Relaxed point defects in Te5Bi4Ba11 (Cc)

Each is one defect in a periodic cell, named by the atoms that it adds and removes. Nearby atoms may have rearranged, and its site needn't be the most stable one. Unless it was free, the lattice is the bulk crystal's, which may come from another functional.

One Te vacancy (Ba44Bi16Te19), relaxed in r2SCAN+rVV10:
79
Lattice="0 14.8522 0 -12.7543 -22.2784 -9.0394 -12.7666 22.2784 9.0568" pbc="T T T"
Ba -12.504 -7.188 -7.647
Bi -14.312 -13.924 -6.819
Ba -11.914 -11.175 -6.485
Ba -16.38 -6.421 -6.412
Te -10.019 -8.452 -5.457
Bi -14.785 -9.276 -5.257
Te -13.219 -4.684 -5.19
Ba -12.126 -1.106 -5.007
Ba -18.509 -10.05 -4.92
Ba -16.951 -0.015 -4.718
Ba -7.685 3.953 -4.39
Ba -8.117 -6.047 -3.86
Te -10.661 1.836 -3.785
Bi -18.669 -6.477 -3.733
Te -9.088 -2.662 -3.744
Bi -5.901 0.977 -3.711
Ba -16.101 -3.751 -3.448
Ba -14.335 2.666 -3.391
Ba -12.534 -7.693 -3.128
Bi -4.95 -4.677 -2.266
Te -19.044 -1.769 -2.279
Bi -14.3 -0.948 -2.273
Bi -17.67 2.773 -2.232
Ba -11.947 -3.684 -1.943
Ba -3.631 -1.058 -1.913
Ba -16.41 6.392 -1.905
Ba -8.499 0.007 -1.664
Ba -21.269 7.421 -1.677
Te -10.017 8.422 -0.988
Te -22.766 0.995 -0.933
Bi -2.004 1.797 -0.719
Te -13.237 4.678 -0.668
Bi -14.801 9.261 -0.719
Ba -12.146 1.121 -0.474
Ba -18.516 10.044 -0.38
Ba -5.679 2.519 -0.33
Ba -4.258 7.379 -0.253
Ba -16.958 0.02 -0.188
Ba -20.516 3.661 -0.193
Ba -7.762 11.053 -0.196
Te -23.422 5.65 0.742
Te -21.866 10.18 0.708
Te -10.675 13.054 0.728
Te -9.056 2.735 0.771
Ba -8.007 6.186 0.755
Bi -18.679 6.491 0.799
Ba -20.761 13.598 0.818
Bi -5.908 13.87 0.797
Ba -16.106 3.756 1.081
Ba -1.586 4.753 1.123
Ba -3.355 11.139 1.063
Ba -14.364 12.182 1.152
Ba -12.514 7.689 1.385
Te -6.302 9.164 2.216
Te -19.052 16.638 2.217
Bi -14.319 15.797 2.253
Bi -4.925 19.509 2.282
Bi -17.709 12.063 2.358
Ba -16.405 8.462 2.619
Ba -11.939 18.54 2.565
Ba -8.505 14.86 2.844
Ba -21.245 7.567 2.854
Te -10.009 21.263 3.542
Bi -14.794 20.451 3.802
Te -13.198 10.161 3.85
Ba -12.151 13.717 4.043
Ba -18.521 19.708 4.123
Ba -16.986 14.853 4.345
Ba -7.759 18.632 4.339
Te -10.685 16.639 5.229
Ba -8.012 23.492 5.305
Te -9.073 26.965 5.314
Ba -14.364 17.509 5.649
Ba -16.053 25.885 5.603
Ba -12.504 21.997 5.921
Bi -14.336 28.734 6.767
Ba -11.925 26.006 7.116
Te -13.26 34.367 8.371
Ba -12.164 30.819 8.55
